Relaxed surfaces of NaLiZn2Al2Mg2Te8 (P-4)

Miller indices refer to the conventional cell with roughly a = 6.4 Å, c = 12.4 Å. A slab's termination, or an adsorbate's site, needn't be the most stable one. Unless it was free, the lattice is the bulk crystal's, which may come from another functional.

A (102) slab (6 Al, 3 Li, 6 Mg, 3 Na, 24 Te and 6 Zn atoms), relaxed in r2SCAN with the first 16 atoms held:
48
Lattice="6.3839 0 0 0 17.7928 0 0 0 26.1257" pbc="T T F"
Na 0 4.05 11.915
Te 4.759 10.856 11.86
Zn 0 12.946 11.915
Te 4.922 15.154 11.856
Al 0 17.351 11.869
Te 4.747 1.618 11.982
Te 4.592 6.371 11.955
Mg 0 8.55 11.968
Te 1.637 17.401 13.932
Zn 3.192 1.76 14.138
Li 3.192 10.656 14.138
Te 1.462 12.822 14.119
Mg 3.192 15.052 14.084
Te 1.792 4.021 14.236
Al 3.192 6.252 14.183
Te 1.625 8.373 14.269
Te 4.706 15.414 7.151
Na 6.361 8.763 7.256
Te 4.84 1.913 7.36
Te 4.353 11.007 7.371
Te 4.71 6.196 7.465
Zn 5.926 17.409 8.035
Al 5.952 4.103 8.128
Mg 5.882 13.16 8.087
Te 1.722 4.222 9.484
Li 3.289 15.212 9.512
Mg 3.17 1.818 9.643
Zn 3.264 6.517 9.654
Te 1.71 8.629 9.711
Al 3.229 10.801 9.679
Te 1.505 17.374 9.715
Te 1.662 12.959 9.848
Te 4.731 1.705 16.298
Te 4.78 6.286 16.311
Te 4.944 10.57 16.281
Al 6.352 12.775 16.305
Te 4.828 14.932 16.327
Mg 0.04 4.016 16.459
Zn 0.138 8.336 16.517
Na 0.283 17.244 16.724
Mg 2.735 10.51 17.963
Zn 2.888 15.01 18.015
Al 2.868 1.645 18.075
Li 2.819 6.101 18.263
Te 1.405 12.93 18.515
Te 1.518 3.65 18.812
Te 1.383 8.339 18.771
Te 2.149 17.223 19.141

A (102) slab (6 Al, 3 Li, 6 Mg, 3 Na, 24 Te and 6 Zn atoms), relaxed in r2SCAN with the first 16 atoms held:
48
Lattice="6.3839 0 0 0 17.7928 0 0 0 26.2082" pbc="T T F"
Te 1.637 17.401 11.856
Te 1.462 12.822 12.043
Mg 3.192 15.052 12.008
Zn 3.192 1.76 12.062
Al 3.192 6.252 12.107
Li 3.192 10.656 12.062
Te 1.792 4.021 12.16
Te 1.625 8.373 12.194
Te 4.759 6.275 14.23
Te 4.922 10.573 14.227
Al 0 12.77 14.24
Te 4.592 1.79 14.326
Mg 0 3.969 14.339
Zn 0 8.366 14.285
Na 0 17.262 14.285
Te 4.747 14.83 14.352
Te 2.023 4.214 6.949
Te 1.284 17.491 7.469
Te 1.615 8.537 7.573
Te 1.528 12.82 7.612
Li 2.831 15.266 7.949
Mg 2.881 1.866 8.043
Zn 2.865 6.266 8.115
Al 2.744 10.727 8.337
Na 0.271 4.069 9.414
Al 0.051 17.371 9.733
Te 4.811 10.837 9.843
Zn 0.051 13.04 9.789
Te 4.913 15.182 9.761
Mg 6.376 8.504 9.895
Te 4.866 1.703 9.987
Te 4.682 6.304 9.959
Te 1.585 12.848 16.366
Al 3.149 1.647 16.539
Te 1.52 8.254 16.461
Mg 3.225 10.594 16.499
Te 1.667 3.845 16.583
Li 3.263 6.093 16.627
Te 1.831 17.189 16.609
Zn 3.364 14.863 16.655
Zn 5.982 3.857 18.096
Al 5.892 8.189 18.077
Mg 5.928 17.142 18.175
Te 4.621 1.758 18.719
Te 4.881 6.016 18.926
Te 4.581 10.172 18.897
Na 6.345 12.667 18.914
Te 4.506 15.007 18.958

A (103) slab (6 Al, 3 Li, 6 Mg, 3 Na, 24 Te and 6 Zn atoms), relaxed in r2SCAN with the first 20 atoms held:
48
Lattice="6.3839 0 0 0 22.8112 0 0 0 24.9084" pbc="T T F"
Te 4.747 15.053 10.47
Te 1.625 3.781 10.562
Li 3.192 6.046 10.878
Na 0 17.452 10.878
Te 1.462 8.174 11.282
Te 4.592 19.72 11.37
Mg 3.192 10.368 11.682
Mg 0 21.855 11.808
Te 1.637 12.702 11.991
Te 4.759 1.326 12.151
Zn 0 3.366 12.612
Zn 3.192 14.772 12.612
Te 4.922 5.542 12.985
Te 1.792 16.971 13.149
Al 0 7.695 13.426
Al 3.192 19.169 13.532
Te 4.747 9.694 13.938
Te 1.625 21.233 14.03
Li 3.192 0.686 14.346
Na 0 12.092 14.346
Te 1.121 13.665 7.673
Na 5.766 22.474 7.659
Te 4.306 2.232 7.771
Li 3.08 11.923 7.952
Te 1.602 18.156 8.253
Te 4.562 6.597 8.439
Mg 2.629 15.698 8.781
Mg 5.814 4.231 8.911
Te 4.945 10.818 9.493
Zn 5.895 8.33 9.619
Te 1.669 22.323 9.575
Zn 2.683 19.909 9.666
Al 0.005 13.028 9.94
Al 3.182 1.694 10.033
Te 1.513 2.851 14.708
Te 4.624 14.399 14.768
Mg 3.192 5.159 15.274
Mg 0.017 16.613 15.396
Zn 5.897 21.059 15.54
Te 1.373 7.335 15.631
Zn 2.709 9.538 15.551
Te 4.627 18.824 15.698
Al 5.837 2.589 16.28
Al 2.644 13.946 16.401
Te 4.795 0.272 16.622
Te 1.808 11.562 16.819
Te 4.73 4.486 17.435
Te 1.421 15.76 17.581

A (110) slab (6 Al, 3 Li, 6 Mg, 3 Na, 24 Te and 6 Zn atoms), relaxed in r2SCAN with the first 16 atoms held:
48
Lattice="9.0281 0 0 0 12.3923 0 0 0 26.3876" pbc="T T F"
Te 4.405 1.646 11.924
Te 8.913 7.692 12.017
Al 2.257 3.161 12.092
Mg 6.771 3.173 12.092
Mg 2.257 9.219 12.092
Al 6.771 9.231 12.092
Te 4.629 7.692 12.166
Te 0.109 1.646 12.259
Te 2.331 4.701 14.234
Te 6.939 10.747 14.239
Zn 0 0 14.349
Na 4.514 0 14.349
Li 0 6.196 14.349
Zn 4.514 6.196 14.349
Te 6.697 4.701 14.464
Te 2.089 10.747 14.458
Te 8.933 1.852 6.926
Te 4.416 7.605 7.24
Te 4.687 1.448 7.501
Te 0.169 7.611 7.512
Mg 2.268 2.815 8.032
Al 6.855 2.789 8.042
Al 2.385 8.803 8.162
Mg 6.725 8.775 8.21
Na 8.993 0.251 9.594
Te 6.8 4.748 9.688
Te 2.355 10.834 9.707
Zn 4.533 0.024 9.849
Zn 0.018 6.224 9.847
Li 4.473 6.287 9.796
Te 2.209 4.735 9.946
Te 6.667 10.833 9.963
Te 8.927 1.608 16.424
Te 4.428 7.768 16.45
Te 0.108 7.687 16.609
Al 6.767 3.122 16.663
Mg 2.268 3.153 16.741
Al 2.233 9.247 16.676
Te 4.621 1.607 16.812
Mg 6.826 9.295 16.788
Zn 0.136 5.651 18.275
Zn 4.662 11.783 18.299
Li 4.462 5.911 18.507
Te 6.879 4.564 18.779
Te 2.365 10.716 18.755
Na 8.993 0.214 19.144
Te 2.223 4.511 19.081
Te 6.733 10.642 19.118

A (001) slab (4 Al, 2 Li, 4 Mg, 2 Na, 16 Te and 4 Zn atoms), relaxed in r2SCAN with the first 12 atoms held:
32
Lattice="9.0281 0 0 0 9.0281 0 0 0 27.2123" pbc="T T F"
Te 0.115 2.183 12.111
Te 4.399 2.331 12.111
Te 4.629 6.697 12.111
Te 8.913 6.845 12.111
Zn 0 0 13.606
Li 4.514 0 13.606
Li 0 4.514 13.606
Zn 4.514 4.514 13.606
Te 6.845 0.115 15.102
Te 6.697 4.399 15.102
Te 2.331 4.629 15.102
Te 2.183 8.913 15.102
Na 0 0 7.127
Te 2.201 4.251 8.813
Te 6.827 4.777 8.813
Zn 4.514 0 8.907
Te 6.921 0.008 9.235
Te 2.107 9.02 9.235
Al 2.234 2.452 10.576
Mg 6.793 2.682 10.579
Mg 2.235 6.346 10.579
Al 6.794 6.576 10.576
Mg 2.426 2.209 16.649
Al 6.67 2.229 16.648
Al 2.358 6.799 16.648
Mg 6.602 6.819 16.649
Zn 0 4.514 17.982
Te 8.926 2.088 18.166
Te 0.102 6.94 18.166
Te 4.678 1.97 18.258
Te 4.351 7.058 18.258
Na 4.514 4.514 19.643
